Relaxed crystal structures

Hg2CdTe3 (Cmc21), relaxed in r2SCAN+rVV10:
{"group": "Cmc2_1", "cell": {"a": 13.807, "b": 7.973, "c": 7.57}, "sites": [["Hg", "8b", 0.1668, 0.1671, 0], ["Cd", "4a", 0, 0.3336, 0.4994], ["Te", "4a", 0, 0.3339, 0.8726], ["Te", "8b", 0.1664, 0.1665, 0.3738]]}
